Relaxed structures from a DFT study of Sb on Ga's site in GaAl7N8 (Cm)

They can include metastable forms and reference structures, such as a clean host or a free molecule. Learned potentials proposed many of the starting structures, and made any amorphous part.

A periodic cell (Al28Ga3N32Sb, charge +2), relaxed in r2SCAN:
64
Lattice="-5.0094 -6.2314 -5.3961 5.0094 -6.2314 5.3961 -5.0098 -6.2314 5.3975" pbc="T T T"
Al -5.02 -7.801 -2.636
N -4.374 -9.352 -1.846
Al -2.482 -9.349 -1.8
N -4.413 -6.23 -1.811
Al -2.505 -6.229 -1.803
Al -2.483 -3.11 -1.801
N -6.95 -12.461 0.002
Al -5.022 -12.461 0.001
N -1.896 -9.354 0.003
N -6.965 -9.339 -0.005
Ga -5.01 -9.343 -0.012
Al -5.001 -6.229 -0.003
N -1.953 -6.229 -0.006
Ga -0.001 -6.23 -0.001
N -1.896 -3.105 0.001
Al -7.434 -10.884 0.922
N -4.412 -10.942 0.919
Al -2.54 -10.854 0.933
N 0.638 -10.839 0.939
N -4.383 -7.754 0.908
Al -2.491 -7.786 0.897
N 0.627 -7.817 0.927
Al -2.492 -4.673 0.896
N 0.627 -4.644 0.927
N 0.637 -1.619 0.938
N -6.902 -14.019 2.712
Al -5.005 -14.009 2.71
N -1.896 -14.022 2.695
N -6.901 -10.903 2.711
Al -5.003 -10.913 2.711
N -1.897 -10.901 2.697
Al -5.018 -7.833 2.651
N -1.895 -7.797 2.694
Al 0.003 -7.793 2.695
N -1.895 -4.661 2.693
Al 0.003 -4.667 2.695
Al -0.011 -10.891 2.76
N -4.362 -6.23 3.511
Al 2.456 -6.229 3.537
N -4.413 -15.581 3.597
Al -2.509 -15.58 3.592
N -4.378 -12.461 3.56
Al -2.489 -12.462 3.6
N -4.413 -9.34 3.597
Al -2.508 -9.342 3.592
N 0.635 -9.339 3.551
Al -2.412 -6.229 3.567
N 0.574 -6.23 3.603
Al -5.014 -15.516 5.379
N -1.893 -12.461 5.394
Al -5.014 -9.407 5.379
N -1.956 -9.352 5.392
Ga -0.002 -9.349 5.384
Sb -4.989 -6.229 5.385
N 3.033 -6.23 5.395
Al -2.493 -14.007 6.293
Al -2.493 -10.916 6.293
N 0.626 -10.937 6.306
Al -2.427 -7.807 6.318
Al 2.467 -7.838 6.328
N 0.596 -7.75 6.315
Al -0.009 -10.858 8.049
N -1.892 -14.009 8.1
N -1.893 -10.913 8.099

A periodic cell (Al28Ga3N32Sb), relaxed in r2SCAN:
64
Lattice="-5.0094 -6.2314 -5.3961 5.0094 -6.2314 5.3961 -5.0098 -6.2314 5.3975" pbc="T T T"
Al -4.981 -7.806 -2.679
N -4.367 -9.361 -1.836
Al -2.473 -9.368 -1.79
N -4.414 -6.23 -1.809
Al -2.51 -6.23 -1.794
Al -2.473 -3.091 -1.79
N -6.809 -12.462 0.005
Al -4.764 -12.46 0.005
N -1.885 -9.376 0.015
N -6.96 -9.316 -0.019
Ga -5.029 -9.31 -0.016
Al -4.998 -6.229 -0.01
N -1.942 -6.23 0.003
N -1.884 -3.083 0.015
Al -7.359 -10.905 0.91
Al -2.631 -10.874 0.923
Al -2.491 -7.796 0.896
N 0.628 -7.82 0.906
N -4.38 -7.742 0.896
Al -2.49 -4.663 0.896
N 0.629 -4.641 0.906
N -4.512 -10.828 0.988
N 0.762 -10.811 0.965
N 0.764 -1.651 0.967
N -6.904 -14.023 2.749
Al -5.025 -14.033 2.748
N -1.881 -14.018 2.674
N -6.905 -10.899 2.748
Al -5.026 -10.889 2.748
N -1.882 -10.903 2.674
Al 0.028 -10.886 2.717
Al -4.976 -7.791 2.667
N -1.891 -7.825 2.679
Al -0.013 -7.81 2.666
N -1.892 -4.634 2.679
Al -0.014 -4.649 2.666
N -4.228 -6.229 3.465
N 0.481 -6.229 3.474
N -4.41 -15.597 3.612
Al -2.507 -15.569 3.585
N -4.368 -12.461 3.559
Al -2.472 -12.461 3.581
Al -2.507 -9.352 3.585
N -4.41 -9.325 3.612
N 0.643 -9.33 3.559
Al -2.333 -6.23 3.591
Al 2.374 -6.229 3.553
Al -4.979 -15.57 5.404
Ga -5.003 -12.462 5.396
N -1.893 -12.461 5.388
Al -4.978 -9.354 5.405
N -1.948 -9.375 5.376
Ga -0.018 -9.381 5.38
N 2.298 -6.229 5.389
Sb 4.978 -6.231 5.381
Al -2.493 -14.009 6.297
Al -2.492 -10.913 6.297
N 0.631 -10.949 6.293
Al -2.348 -7.788 6.307
Al 2.379 -7.815 6.318
N 0.498 -7.862 6.384
N -1.877 -13.991 8.101
N -1.878 -10.931 8.101
Al 0.033 -10.9 8.064

A periodic cell (Al28Ga3N32Sb, charge -2), relaxed in r2SCAN:
64
Lattice="-5.0094 -6.2314 -5.3961 5.0094 -6.2314 5.3961 -5.0098 -6.2314 5.3975" pbc="T T T"
Al -4.97 -7.801 -2.67
Al -7.512 -9.354 -1.82
N -4.36 -9.369 -1.822
Al -2.475 -9.381 -1.783
N -4.417 -6.233 -1.78
Al -2.512 -6.242 -1.787
Al -2.516 -3.134 -1.815
N -6.917 -9.319 -0.06
N -6.798 -12.458 0.011
N -1.895 -9.381 0.017
Ga -5.006 -9.321 0.004
N -1.964 -6.257 0.012
Al -5.013 -6.249 0.016
Ga -0.011 -6.2 -0.009
N -1.959 -3.163 0.007
Al -7.4 -10.884 0.924
Al -2.56 -10.926 0.899
N -4.401 -7.757 0.938
Al -2.512 -7.817 0.916
N 0.592 -7.777 0.871
Al -2.524 -4.703 0.902
N 0.6 -4.6 0.873
N -4.47 -10.849 0.981
N 0.872 -10.573 1.114
N 0.803 -1.697 1.056
Al -0.01 -7.824 2.648
Al -0.01 -4.637 2.643
N -1.882 -14.032 2.653
Al -4.997 -10.907 2.737
N -1.875 -10.921 2.677
Al 0.048 -10.886 2.681
N -1.884 -7.834 2.687
N -1.879 -4.637 2.666
N -6.887 -14.036 2.769
Al -5.018 -14.041 2.767
N -6.861 -10.935 2.768
Al -5.027 -7.788 2.767
N -4.191 -6.198 3.375
Al 2.356 -6.283 3.514
N 0.468 -6.227 3.453
N -4.405 -15.6 3.615
N -4.356 -12.474 3.558
Al -2.466 -12.472 3.569
N -4.377 -9.371 3.591
Al -2.499 -9.368 3.585
N 0.607 -9.322 3.606
Al -2.346 -6.226 3.598
Sb 4.741 -6.523 5.211
Al -4.967 -15.618 5.436
N -1.909 -12.468 5.382
N -1.952 -9.371 5.385
Ga -0.031 -9.384 5.398
Al -5.034 -9.248 5.363
N 2.266 -6.272 5.356
Al 0.234 -6.236 5.398
Al -2.536 -14.048 6.255
N 0.598 -10.956 6.304
Al -2.523 -10.909 6.283
Al 2.369 -7.865 6.287
Al -2.367 -7.776 6.324
N 0.491 -7.866 6.403
N -1.95 -14.047 8.034
N -1.896 -10.951 8.096
Al 0.029 -10.907 8.084

A periodic cell (Al28Ga3N32Sb, charge -4), relaxed in r2SCAN:
64
Lattice="-5.0094 -6.2314 -5.3961 5.0094 -6.2314 5.3961 -5.0098 -6.2314 5.3975" pbc="T T T"
Al -4.985 -7.756 -2.774
Al -7.504 -9.362 -1.81
N -4.372 -9.341 -1.829
Al -2.496 -9.334 -1.82
N -4.406 -6.23 -1.784
Al -2.502 -6.23 -1.791
Al -2.498 -3.128 -1.82
N -6.897 -9.32 -0.055
Ga -4.992 -9.305 -0.019
N -1.938 -9.323 0.002
Al -5.005 -6.23 0.017
N -1.967 -6.231 0.016
N -1.941 -3.14 0.003
N 0.6 -7.822 0.833
N 0.601 -4.632 0.832
Al -7.353 -10.892 0.916
Al -2.565 -10.886 0.897
N -4.412 -7.753 0.917
Al -2.528 -7.781 0.928
Al -2.53 -4.682 0.927
N -4.483 -10.827 0.991
N 0.928 -10.579 1.105
N 0.927 -1.864 1.095
Al 0.025 -10.933 2.626
Al 0.036 -7.84 2.622
Al 0.035 -4.62 2.62
N -1.912 -14.035 2.7
Al -4.979 -10.88 2.75
N -1.91 -10.889 2.698
N -1.822 -7.855 2.663
N -1.823 -4.607 2.663
N -6.836 -13.998 2.772
Al -4.979 -14.043 2.752
N -6.835 -10.926 2.773
Al -4.999 -7.722 2.776
N -4.046 -6.232 3.212
N 0.499 -6.229 3.416
Al 2.43 -6.23 3.518
N -4.388 -15.602 3.601
N -4.35 -12.461 3.554
Al -2.466 -12.462 3.574
N -4.387 -9.323 3.601
Al -2.494 -9.331 3.586
N 0.635 -9.348 3.573
Al -2.3 -6.231 3.562
N -1.89 -9.37 5.342
N 2.174 -6.225 5.343
Sb 4.465 -6.236 5.341
Al -5.001 -15.704 5.393
Ga -5.021 -12.46 5.383
N -1.905 -12.461 5.381
Ga 0.016 -9.386 5.38
Al -5.004 -9.215 5.392
N -1.75 -6.228 5.393
Al 0.235 -6.23 5.385
Al -2.526 -14.053 6.247
Al -2.525 -10.871 6.247
N 0.596 -10.939 6.315
Al -2.341 -7.797 6.311
Al 2.449 -7.802 6.29
N 0.529 -7.864 6.389
N -1.934 -14.037 8.032
N -1.932 -10.888 8.033
Al 0.011 -10.973 8.173

A periodic cell (Al28Ga3N32Sb, charge -3, atomic moments summing to 0.5 μB), relaxed in r2SCAN:
64
Lattice="-5.0094 -6.2314 -5.3961 5.0094 -6.2314 5.3961 -5.0098 -6.2314 5.3975" pbc="T T T"
Al -4.976 -7.785 -2.721
Al -7.514 -9.367 -1.813
N -4.368 -9.358 -1.828
Al -2.485 -9.368 -1.797
N -4.417 -6.238 -1.777
Al -2.512 -6.245 -1.786
Al -2.516 -3.141 -1.817
N -6.911 -9.325 -0.057
N -6.776 -12.46 0.011
N -1.916 -9.366 0.013
Ga -5.004 -9.315 -0.004
N -1.97 -6.254 0.017
Al -5.015 -6.248 0.021
Ga -0.016 -6.21 -0.008
N -1.964 -3.168 0.006
Al -0.024 -2.991 -0.02
Al -7.383 -10.891 0.926
Al -2.57 -10.914 0.902
N -4.408 -7.758 0.937
Al -2.52 -7.812 0.923
N 0.588 -7.797 0.855
Al -2.532 -4.702 0.916
N 0.595 -4.608 0.857
N -4.484 -10.836 0.993
N 0.895 -10.571 1.122
N 0.855 -1.745 1.053
Al 0.006 -7.836 2.641
Al 0.006 -4.636 2.635
N -1.898 -14.043 2.683
Al -4.994 -10.897 2.75
N -1.892 -10.915 2.688
Al 0.037 -10.91 2.665
N -1.862 -7.849 2.679
N -1.859 -4.635 2.669
Al -5.002 -14.051 2.764
N -6.867 -14.027 2.773
N -6.853 -10.94 2.776
Al -5.025 -7.762 2.779
N -4.133 -6.231 3.345
N 0.481 -6.233 3.434
Al 2.395 -6.263 3.525
N -4.403 -15.611 3.615
N -4.358 -12.473 3.559
Al -2.47 -12.476 3.573
N -4.387 -9.35 3.602
Al -2.501 -9.358 3.589
N 0.613 -9.339 3.6
Al -2.329 -6.237 3.593
Sb 4.578 -6.413 5.263
Al -4.983 -15.659 5.423
N -1.913 -12.471 5.384
N -1.928 -9.375 5.369
Ga -0.012 -9.392 5.401
Al 0.232 -6.236 5.396
N 2.193 -6.247 5.358
Al -2.54 -14.058 6.252
N 0.592 -10.961 6.321
Al -2.529 -10.896 6.266
Al -2.357 -7.786 6.318
Al 2.413 -7.837 6.287
N 0.508 -7.873 6.402
N -1.954 -14.053 8.031
Al 0.017 -10.951 8.133
N -1.918 -10.924 8.062

A periodic cell (Al28Ga3N32Sb, charge -1, atomic moments summing to 0.5 μB), relaxed in r2SCAN:
64
Lattice="-5.0094 -6.2314 -5.3961 5.0094 -6.2314 5.3961 -5.0098 -6.2314 5.3975" pbc="T T T"
Al -4.961 -7.791 -2.67
N -4.356 -9.354 -1.823
Al -2.465 -9.358 -1.785
Al -7.504 -9.333 -1.815
N -4.403 -6.22 -1.791
Al -2.499 -6.223 -1.789
Al -2.475 -3.097 -1.8
N -6.787 -12.453 0.005
Al -4.76 -12.451 0.002
N -1.881 -9.364 0.017
N -6.937 -9.309 -0.034
Ga -5.012 -9.304 0
Al -4.995 -6.227 0.004
N -1.94 -6.23 0.009
N -1.91 -3.108 0.013
Al -7.381 -10.896 0.908
Al -2.591 -10.884 0.911
Al -2.494 -7.794 0.905
N 0.624 -7.804 0.887
N -4.384 -7.736 0.923
Al -2.496 -4.669 0.899
N 0.624 -4.611 0.887
N -4.484 -10.825 0.987
N 0.802 -10.752 0.998
N 0.806 -1.665 1.027
N -1.869 -14.012 2.667
Al -5.005 -10.883 2.743
N -1.869 -10.898 2.674
Al 0.048 -10.886 2.685
Al -4.989 -7.769 2.724
N -1.877 -7.816 2.681
Al -0.002 -7.806 2.654
N -1.87 -4.62 2.671
Al 0.002 -4.631 2.655
N -6.88 -14.015 2.761
Al -5.008 -14.025 2.753
N -6.88 -10.903 2.751
N -4.192 -6.185 3.416
N 0.487 -6.219 3.46
Al 2.378 -6.239 3.533
N -4.396 -15.584 3.61
N -4.354 -12.454 3.557
Al -2.46 -12.451 3.572
N -4.382 -9.334 3.603
Al -2.492 -9.347 3.584
N 0.643 -9.323 3.563
Al -2.326 -6.212 3.592
Sb 4.859 -6.375 5.294
Al -4.963 -15.598 5.416
N -1.891 -12.451 5.382
Ga -4.998 -12.443 5.392
N -1.936 -9.362 5.377
Ga -0.009 -9.373 5.377
Al -4.992 -9.284 5.388
N 2.286 -6.233 5.372
Al -2.499 -14.011 6.276
Al -2.497 -10.898 6.289
N 0.626 -10.938 6.293
Al -2.341 -7.773 6.317
Al 2.387 -7.823 6.304
N 0.506 -7.855 6.386
N -1.902 -14.003 8.068
N -1.876 -10.922 8.096
Al 0.043 -10.885 8.069

A periodic cell (Al28Ga3N32Sb, charge +1, atomic moments summing to 0.7 μB), relaxed in r2SCAN:
64
Lattice="-5.0094 -6.2314 -5.3961 5.0094 -6.2314 5.3961 -5.0098 -6.2314 5.3975" pbc="T T T"
Al -5.006 -7.811 -2.646
N -4.369 -9.362 -1.83
Al -2.477 -9.356 -1.795
N -4.414 -6.23 -1.811
Al -2.507 -6.23 -1.799
Al -2.477 -3.104 -1.795
N -6.932 -12.461 0.001
Al -5 -12.461 0.006
N -2.174 -12.461 0.011
N -1.892 -9.358 0.01
N -6.959 -9.333 -0.008
Ga -5.016 -9.344 -0.014
Al -4.995 -6.23 -0.006
N -1.949 -6.23 -0.002
N -1.892 -3.101 0.01
Al -7.435 -10.883 0.924
N -4.443 -10.922 0.936
Al -2.569 -10.86 0.934
N -4.385 -7.766 0.889
Al -2.494 -7.79 0.897
N 0.626 -7.806 0.921
Al -2.494 -4.67 0.897
N 0.626 -4.653 0.921
N 0.679 -10.79 0.978
N 0.679 -1.669 0.978
Al -5 -7.818 2.644
N -6.899 -14.02 2.724
Al -5.009 -14.013 2.722
N -1.893 -14.024 2.697
N -6.899 -10.902 2.724
Al -5.009 -10.909 2.722
N -1.893 -10.898 2.696
N -1.881 -7.81 2.686
Al 0.006 -7.797 2.691
Al 0.006 -4.662 2.691
N -1.882 -4.649 2.686
Al 0.004 -10.88 2.75
N -4.287 -6.23 3.398
N -4.413 -15.585 3.598
Al -2.508 -15.58 3.593
N -4.375 -12.461 3.564
Al -2.482 -12.461 3.596
N -4.413 -9.338 3.598
Al -2.508 -9.342 3.593
N 0.641 -9.329 3.566
Al -2.396 -6.23 3.555
N 0.552 -6.229 3.585
Al 2.436 -6.23 3.55
Al -4.999 -15.532 5.395
Ga -5.009 -12.461 5.396
N -1.888 -12.461 5.393
Al -4.999 -9.39 5.394
N -1.949 -9.357 5.388
Ga -0.007 -9.347 5.382
Al -2.494 -14.008 6.293
Al -2.494 -10.915 6.293
N 0.624 -10.926 6.285
Al -2.426 -7.808 6.32
N 0.566 -7.769 6.332
Al 2.44 -7.831 6.33
Al 0.009 -10.873 8.041
N -1.888 -14.004 8.097
N -1.889 -10.918 8.097
Sb -0.018 -12.462 10.754

A periodic cell (Al28Ga3N32Sb, charge -3, atomic moments summing to 0.5 μB), relaxed in r2SCAN:
64
Lattice="-5.0094 -6.2314 -5.3961 5.0094 -6.2314 5.3961 -5.0098 -6.2314 5.3975" pbc="T T T"
Al -4.965 -7.802 -2.698
Al -7.51 -9.358 -1.8
N -4.386 -9.371 -1.787
Al -2.505 -9.347 -1.797
N -4.418 -6.239 -1.758
Al -2.512 -6.236 -1.768
Al -2.5 -3.121 -1.793
N -6.778 -12.471 0.026
Al -4.779 -12.47 0.015
Al -0.005 -9.484 0.018
N -6.93 -9.334 -0.027
Ga -5.02 -9.32 0.018
N -1.945 -9.333 0.021
N -1.969 -6.234 0.033
Ga -0.015 -6.242 0.007
N -1.939 -3.136 0.022
Al 0.002 -2.998 0.021
Al -7.388 -10.912 0.942
Al -2.593 -10.879 0.905
N -4.412 -7.755 0.94
Al -2.523 -7.79 0.93
N 0.588 -7.842 0.867
Al -2.526 -4.68 0.933
N 0.585 -4.642 0.864
N -4.497 -10.839 1.019
N 0.862 -10.668 1.118
N 0.88 -1.837 1.125
Al 0.008 -7.841 2.65
Al 0.008 -4.638 2.649
N -1.886 -14.032 2.689
N -1.891 -10.908 2.689
Al 0.039 -10.908 2.704
N -1.858 -7.843 2.684
N -1.859 -4.632 2.687
N -6.854 -14.007 2.797
Al -4.995 -14.045 2.773
N -6.861 -10.925 2.791
Al -5.001 -10.892 2.778
Al -5.008 -7.762 2.759
N -4.129 -6.241 3.342
N 0.482 -6.239 3.451
Al 2.392 -6.23 3.528
N -4.391 -15.6 3.622
N -4.353 -12.467 3.573
Al -2.465 -12.472 3.582
N -4.394 -9.334 3.619
Al -2.5 -9.347 3.594
N 0.628 -9.339 3.609
Al -2.325 -6.239 3.607
Sb 4.579 -6.189 5.195
N -1.916 -12.468 5.395
Al -0.008 -12.468 5.434
N -1.916 -9.375 5.36
Ga -0.005 -9.387 5.418
N 2.208 -6.232 5.375
Al -2.54 -14.052 6.268
N 0.596 -10.954 6.342
Al -2.542 -10.882 6.265
Al -2.371 -7.803 6.342
Al 2.43 -7.816 6.3
N 0.523 -7.866 6.412
N -1.947 -10.894 8.047
N -1.938 -14.034 8.054
Al -0.009 -10.943 8.169

A periodic cell (Al56Ga7N64Sb, charge +2), relaxed in r2SCAN:
128
Lattice="-10.0192 -6.2314 0.0014 10.0192 -6.2314 -0.0014 -0.0004 -6.2314 10.7936" pbc="T T T"
N -1.906 -9.349 0.005
Sb -9.992 -6.233 0.002
N -6.941 -6.231 0.005
Al -4.995 -6.231 0.002
N 3.098 -6.231 0.001
Al 4.992 -6.231 0.001
N 8.048 -6.231 -0.002
N -1.906 -3.115 0.005
Al -2.541 -10.854 0.939
Al 2.59 -10.884 0.924
N 0.636 -10.834 0.944
Al -7.429 -7.81 0.925
N -4.412 -7.761 0.925
Al -2.514 -7.782 0.914
N 0.614 -7.814 0.932
Al 2.509 -7.778 0.912
N 5.617 -7.751 0.923
Al 7.479 -7.841 0.937
N -4.412 -4.701 0.925
Al -2.515 -4.681 0.914
Al 2.509 -4.684 0.912
N 5.617 -4.711 0.922
N 0.614 -4.648 0.932
N 0.637 -1.629 0.944
N -1.893 -10.902 2.7
N 3.118 -10.908 2.71
Al 5.023 -10.904 2.716
N -6.901 -7.787 2.712
Al -4.996 -7.79 2.717
N -1.903 -7.795 2.7
Al -0.004 -7.783 2.71
N 3.109 -7.785 2.701
Al 5.004 -7.785 2.71
N 8.126 -7.793 2.698
N -1.903 -4.669 2.7
Al -0.004 -4.679 2.71
N 3.109 -4.678 2.701
Al 5.004 -4.678 2.71
Al -0.009 -14.039 2.77
Al -0.009 -10.887 2.77
Al -2.494 -12.463 3.608
N 0.596 -12.463 3.592
Al 2.508 -12.463 3.603
Al -7.486 -9.353 3.608
N -4.413 -9.353 3.599
Al 7.505 -9.355 3.603
Al -2.515 -9.34 3.604
N 0.635 -9.338 3.561
Al 2.533 -9.341 3.606
N 5.607 -9.341 3.597
N -4.381 -6.231 3.565
Al -2.487 -6.231 3.601
N 0.594 -6.231 3.598
Al 2.499 -6.231 3.597
N 5.638 -6.231 3.558
N 0.635 -3.125 3.562
Ga -5.008 -12.462 5.397
N -1.895 -12.463 5.399
Al 0.008 -12.463 5.409
N 3.054 -12.463 5.397
Ga 5.007 -12.462 5.4
N -6.905 -9.346 5.403
Al -5 -9.346 5.401
N -1.95 -9.348 5.398
Ga 0 -9.347 5.397
N 3.115 -9.348 5.401
Al 5.02 -9.348 5.4
N 8.069 -9.347 5.397
N -1.9 -6.231 5.401
Al 0.004 -6.231 5.391
N 3.058 -6.232 5.395
Ga 0 -3.115 5.398
Al -2.5 -14.016 6.303
N 0.616 -13.991 6.321
Al 2.511 -14.024 6.301
Al -7.498 -10.9 6.295
N -4.391 -10.872 6.318
Al -2.5 -10.91 6.302
N 0.616 -10.934 6.32
Al 2.511 -10.902 6.301
N 5.627 -10.874 6.324
Al 7.515 -10.908 6.293
N -4.393 -7.819 6.325
Al -2.505 -7.786 6.293
N 0.625 -7.753 6.312
Al 2.521 -7.795 6.294
N 5.628 -7.822 6.317
N 0.626 -4.709 6.312
Al -0.01 -17.09 8.049
Al -0.011 -7.837 8.049
N -1.9 -14.017 8.101
Al -0.002 -14.01 8.092
N 3.106 -14.024 8.098
Al 5.001 -14.023 8.092
N -6.902 -10.894 8.095
Al -4.996 -10.897 8.09
N -1.9 -10.909 8.101
Al -0.002 -10.916 8.091
N 3.106 -10.902 8.099
Al 5.001 -10.902 8.093
N 8.125 -10.911 8.102
N -1.895 -7.784 8.102
N 3.118 -7.801 8.094
Al 5.023 -7.798 8.089
Al 7.466 -12.463 8.932
N 0.65 -6.232 8.916
Al -2.498 -15.573 8.99
N 0.587 -15.583 8.998
Al 2.499 -15.573 8.985
Al -7.411 -12.463 8.966
N -4.433 -12.463 8.995
Al -2.521 -12.463 8.988
N 0.619 -12.463 8.962
Al 2.515 -12.463 8.991
N 5.595 -12.463 8.999
Al -2.498 -9.353 8.989
Al 2.499 -9.353 8.985
N 5.633 -9.353 8.956
N -4.387 -9.341 8.958
N 0.587 -9.344 8.998
N 3.049 -15.57 10.789
Ga 5.005 -15.572 10.784
Al -0.015 -15.512 10.777
N -1.967 -12.463 10.791
Ga -0.013 -12.463 10.792
Al -0.015 -9.414 10.776
N 3.049 -9.356 10.789
Ga 5.005 -9.352 10.784

A periodic cell (Al56Ga7N64Sb), relaxed in r2SCAN:
128
Lattice="-10.0192 -6.2314 0.0014 10.0192 -6.2314 -0.0014 -0.0004 -6.2314 10.7936" pbc="T T T"
N -1.883 -9.367 0.017
Al 0.03 -9.32 0.009
N -6.87 -6.232 0.004
Al -4.957 -6.231 0.005
N -1.933 -6.232 0.001
Ga 0.028 -6.231 0
N 3.179 -6.232 0.004
Al 5.233 -6.231 0.006
N 7.321 -6.231 -0.002
N -1.883 -3.096 0.018
Al 0.03 -3.142 0.009
Al -2.632 -10.872 0.928
Al 2.601 -10.897 0.921
Al -7.419 -7.798 0.922
Al -2.478 -7.794 0.909
N 0.649 -7.813 0.926
Al 2.568 -7.77 0.901
Al 7.387 -7.821 0.927
N -4.371 -7.748 0.928
N -4.371 -4.714 0.928
Al -2.478 -4.669 0.909
Al 2.568 -4.693 0.901
N 0.649 -4.65 0.926
N 0.728 -10.814 0.971
N 5.514 -7.858 0.989
N 5.513 -4.605 0.989
N 0.728 -1.649 0.971
Al -5.043 -10.892 2.74
N -1.889 -10.905 2.684
Al 0.01 -10.894 2.727
N 3.153 -10.91 2.717
Al -10.008 -7.801 2.728
N -6.867 -7.785 2.719
Al -4.969 -7.789 2.715
N -1.878 -7.796 2.703
Al 0.026 -7.79 2.701
N 3.089 -7.787 2.728
Al 4.976 -7.802 2.739
N 8.131 -7.79 2.683
Al -4.969 -4.674 2.715
N -1.878 -4.667 2.703
Al 0.026 -4.673 2.701
N 3.089 -4.677 2.728
Al -2.489 -12.463 3.589
N 0.609 -12.463 3.594
Al 2.522 -12.463 3.595
Al 2.528 -9.353 3.605
Al -7.491 -9.342 3.606
N -4.4 -9.346 3.618
Al -2.501 -9.349 3.596
N 0.633 -9.349 3.568
N 5.619 -9.349 3.617
Al 7.518 -9.346 3.595
N -4.356 -6.232 3.57
Al -2.463 -6.231 3.6
N 0.593 -6.231 3.603
Al 2.492 -6.231 3.609
N 5.635 -6.232 3.56
N 0.633 -3.115 3.569
Ga -4.998 -12.463 5.403
N -1.891 -12.463 5.392
Al 0.014 -12.463 5.398
N 3.062 -12.463 5.398
Ga -10.015 -9.347 5.399
N -6.901 -9.346 5.403
Al -4.993 -9.346 5.403
N -1.944 -9.345 5.398
Ga 0.004 -9.347 5.398
N 3.118 -9.348 5.401
Al 5.026 -9.348 5.402
N 8.076 -9.35 5.397
Ga -5.001 -6.231 5.401
N -1.889 -6.232 5.405
Al 0.015 -6.231 5.397
N 3.067 -6.232 5.404
Al -2.481 -14.019 6.305
N 0.618 -13.988 6.318
Al 2.509 -14.024 6.3
Al -7.489 -10.9 6.306
N -4.372 -10.872 6.318
Al -2.48 -10.907 6.305
N 0.618 -10.937 6.318
Al 2.509 -10.901 6.3
N 5.634 -10.866 6.312
Al 7.524 -10.91 6.304
N -4.385 -7.828 6.313
Al -2.495 -7.784 6.306
N 0.633 -7.76 6.309
Al 2.53 -7.794 6.304
N 5.647 -7.822 6.316
N 0.634 -4.702 6.309
Al -4.965 -14.033 8.095
N -1.878 -14.023 8.103
Al 0.026 -14.015 8.103
N 3.091 -14.043 8.087
Al -10.001 -10.899 8.071
N -6.859 -10.889 8.09
Al -4.966 -10.893 8.095
N -1.878 -10.903 8.104
Al 0.027 -10.911 8.103
N 3.091 -10.883 8.087
Al 4.98 -10.888 8.072
N 8.138 -10.931 8.105
Al -5.039 -7.806 8.074
N -1.881 -7.764 8.107
Al 0.018 -7.795 8.07
N 3.16 -7.806 8.088
N 5.494 -12.463 8.881
N 0.766 -6.231 8.859
Al -2.466 -15.594 9.002
N 0.597 -15.592 8.997
Al 2.504 -15.587 8.985
Al -7.381 -12.463 8.971
N -4.393 -12.463 8.992
Al -2.485 -12.463 8.993
N 0.657 -12.463 8.961
Al 2.577 -12.463 9.012
Al 7.378 -12.463 8.954
N 5.658 -9.358 8.955
N -4.361 -9.336 8.956
Al -2.466 -9.332 9.002
N 0.597 -9.334 8.997
Al 2.504 -9.338 8.986
Ga -5.024 -15.551 10.782
N 3.058 -15.585 10.776
Sb 9.935 -12.463 10.772
Ga -5.023 -9.374 10.782
N 3.058 -9.341 10.776
